Relaxed structures: P63/mmc MnAs(10-10) on Fm-3m NaBr(100)

5 cells of MnAs(10-10) on 6 of NaBr(100), with [2-423] along [01-3]; the film is strained by −0.3% and −1.7% in the plane and +1.1% along its normal. The learned potential PET-MAD placed the film on the substrate, for up to three pairs of terminations. DFT then relaxed up to 6 Å on each side of the interface, with the rest of the substrate held and the rest of the film rigid, and the same atoms of each slab alone.

The interface (40 As, 42 Br, 40 Mn and 42 Na atoms), relaxed in r2SCAN+rVV10:
164
Lattice="4.165 8.3299 0 -8.3299 8.3299 0 0 0 46.08" pbc="T T F"
Br -2.081 6.242 6.689
Br 2.084 6.242 6.689
Br -6.246 10.407 6.689
Br -2.081 10.407 6.689
Br 2.084 10.407 6.689
Br -2.081 14.572 6.689
Na -4.162 4.162 6.818
Na 0.003 4.162 6.818
Na -8.327 8.327 6.818
Na -4.162 8.327 6.818
Na 0.003 8.327 6.818
Na -4.162 12.492 6.818
Na -2.074 2.085 9.68
Br 0 4.162 9.717
Na -6.239 6.25 9.68
Na -2.074 6.25 9.68
Na 2.091 6.25 9.68
Br -4.165 8.327 9.717
Br 0 8.327 9.717
Na -6.239 10.415 9.68
Na -2.074 10.415 9.68
Br -4.165 12.492 9.717
Br 0 12.492 9.717
Br -4.165 16.657 9.717
Na 0 0 12.65
Br -2.083 2.083 12.65
Na -4.165 4.165 12.65
Na 0 4.165 12.65
Br -6.247 6.247 12.65
Br -2.083 6.247 12.65
Br 2.083 6.247 12.65
Na -4.165 8.33 12.65
Na 0 8.33 12.65
Br -6.247 10.412 12.65
Br -2.083 10.412 12.65
Na -4.165 12.495 12.65
Br 0 0 15.595
Na -2.082 2.083 15.595
Br -4.165 4.165 15.595
Br 0 4.165 15.595
Na -6.247 6.247 15.595
Na -2.083 6.247 15.595
Na 2.083 6.247 15.595
Br -4.165 8.33 15.595
Br 0 8.33 15.595
Na -6.247 10.412 15.595
Na -2.083 10.412 15.595
Br -4.165 12.495 15.595
Na 0 0 18.54
Br -2.082 2.083 18.54
Na -4.165 4.165 18.54
Na 0 4.165 18.54
Br -6.247 6.247 18.54
Br -2.083 6.247 18.54
Br 2.083 6.247 18.54
Na -4.165 8.33 18.54
Na 0 8.33 18.54
Br -6.247 10.412 18.54
Br -2.083 10.412 18.54
Na -4.165 12.495 18.54
Na -2.072 2.091 21.364
Na -2.071 6.272 21.431
Br -4.162 8.338 21.448
Na -6.219 10.443 21.448
Br -0.024 4.158 21.493
Na 2.131 6.239 21.468
Na -6.25 6.28 21.549
Br 0.072 8.34 21.53
Na -2.052 10.389 21.499
Br -4.1 12.502 21.48
Br 0.025 12.467 21.507
Br -0.012 0.067 21.558
Br -2.184 6.199 24.253
Br 2.19 6.303 24.328
Br -6.19 10.52 24.288
Na -4.157 8.395 24.407
Br -1.861 10.31 24.407
Na 0.152 4.361 24.473
Br -6.266 6.318 24.513
Na -4.057 12.465 24.53
Na -0.106 12.596 24.484
Na -0.08 8.066 24.64
Na -8.213 8.387 24.702
Br -1.525 2.646 26.047
As -4.383 4.548 27.519
As -0.898 6.261 27.515
As -3.513 11.187 27.524
As 2.358 7.706 27.554
As -6.689 9.376 27.556
Mn -2.014 4.085 28.396
Mn -0.734 1.542 28.457
Mn -3.219 6.521 28.622
Mn -1.202 10.793 28.613
Mn -2.427 13.209 28.642
Mn 1.293 5.75 28.683
Mn 0.151 8.218 28.667
Mn -4.454 9.126 28.657
Mn -5.778 11.485 28.65
Mn -3.715 15.761 28.666
As 0.252 3.649 29.593
As -5.541 7.008 29.582
As -2.168 8.637 29.601
As 1.129 10.343 29.59
As -4.727 13.615 29.608
As -2.602 5.279 30.747
As -0.149 0.359 30.765
As 0.706 6.991 30.824
As -5.116 10.307 30.817
As -1.796 11.992 30.807
Mn 0.915 2.415 31.823
Mn -0.337 4.895 31.829
Mn -4.894 5.748 31.82
Mn 3.011 6.574 31.828
Mn -1.599 7.393 31.831
Mn -6.182 8.225 31.834
Mn 1.747 9.083 31.829
Mn -2.82 9.898 31.834
Mn 0.498 11.563 31.825
Mn -4.087 12.402 31.846
As -1.374 2.823 32.921
As 1.958 4.489 32.921
As -3.873 7.821 32.921
As -0.541 9.487 32.921
As -3.04 14.485 32.921
As -4.29 4.489 34.011
As -0.958 6.155 34.011
As 2.374 7.821 34.011
As -6.789 9.487 34.011
As -3.457 11.153 34.011
Mn -0.749 1.573 35.102
Mn -1.999 4.072 35.102
Mn 1.333 5.738 35.102
Mn -3.248 6.571 35.102
Mn 0.084 8.237 35.102
Mn -4.498 9.07 35.102
Mn -1.166 10.736 35.102
Mn -5.747 11.569 35.102
Mn -2.415 13.235 35.102
Mn -3.665 15.734 35.102
As 0.292 3.656 36.192
As -5.539 6.988 36.192
As -2.207 8.654 36.192
As 1.125 10.32 36.192
As -4.706 13.652 36.192
As -0.125 0.324 37.283
As -2.624 5.322 37.283
As 0.708 6.988 37.283
As -5.123 10.32 37.283
As -1.791 11.986 37.283
Mn 0.917 2.406 38.373
Mn -0.333 4.905 38.373
Mn -4.914 5.738 38.373
Mn 2.999 6.571 38.373
Mn -1.582 7.404 38.373
Mn -6.164 8.237 38.373
Mn 1.75 9.07 38.373
Mn -2.832 9.903 38.373
Mn 0.5 11.569 38.373
Mn -4.081 12.402 38.373
As -1.374 2.823 39.464
As 1.958 4.489 39.464
As -3.873 7.821 39.464
As -0.541 9.487 39.464
As -3.04 14.485 39.464

The strained slab of P63/mmc MnAs(10-10) alone (40 As and 40 Mn atoms), relaxed in r2SCAN+rVV10:
80
Lattice="4.165 8.3299 0 -8.3299 8.3299 0 0 0 25.6" pbc="T T F"
As -4.25 4.504 6.834
As -0.918 6.17 6.834
As 2.414 7.836 6.834
As -6.749 9.502 6.834
As -3.417 11.168 6.834
Mn -0.688 1.543 7.94
Mn -1.98 4.134 7.941
Mn 1.352 5.8 7.941
Mn -3.187 6.541 7.94
Mn 0.145 8.207 7.94
Mn -4.479 9.132 7.941
Mn -1.147 10.798 7.941
Mn -5.686 11.539 7.94
Mn -2.354 13.204 7.94
Mn -3.646 15.796 7.941
As 0.332 3.671 8.929
As -5.499 7.003 8.929
As -2.167 8.669 8.929
As 1.165 10.335 8.929
As -4.666 13.667 8.929
As -0.085 0.34 10.126
As -2.584 5.338 10.126
As 0.748 7.004 10.126
As -5.083 10.335 10.126
As -1.751 12.001 10.126
Mn 0.954 2.427 11.159
Mn -0.292 4.915 11.158
Mn -4.877 5.759 11.159
Mn 3.04 6.581 11.158
Mn -1.545 7.425 11.159
Mn -6.123 8.247 11.158
Mn 1.787 9.091 11.159
Mn -2.791 9.913 11.158
Mn 0.541 11.579 11.158
Mn -4.044 12.423 11.159
As -1.335 2.838 12.255
As 1.997 4.504 12.255
As -3.834 7.836 12.255
As -0.502 9.502 12.255
As -3.001 14.5 12.255
As -4.25 4.504 13.345
As -0.918 6.17 13.345
As 2.414 7.836 13.345
As -6.749 9.502 13.345
As -3.417 11.168 13.345
Mn -0.71 1.589 14.436
Mn -1.959 4.088 14.436
Mn 1.372 5.754 14.436
Mn -3.209 6.587 14.436
Mn 0.123 8.253 14.436
Mn -4.458 9.086 14.436
Mn -1.126 10.752 14.436
Mn -5.708 11.585 14.436
Mn -2.376 13.251 14.436
Mn -3.625 15.75 14.436
As 0.331 3.671 15.526
As -5.5 7.003 15.526
As -2.168 8.669 15.526
As 1.164 10.335 15.526
As -4.667 13.667 15.526
As -0.085 0.339 16.616
As -2.584 5.337 16.616
As 0.748 7.003 16.616
As -5.083 10.335 16.616
As -1.751 12.001 16.616
Mn 0.956 2.422 17.707
Mn -0.293 4.921 17.707
Mn -4.875 5.754 17.707
Mn 3.038 6.587 17.707
Mn -1.543 7.42 17.707
Mn -6.124 8.253 17.707
Mn 1.789 9.086 17.707
Mn -2.792 9.919 17.707
Mn 0.54 11.585 17.707
Mn -4.042 12.418 17.707
As -1.335 2.838 18.797
As 1.997 4.504 18.797
As -3.834 7.836 18.797
As -0.502 9.502 18.797
As -3.001 14.5 18.797
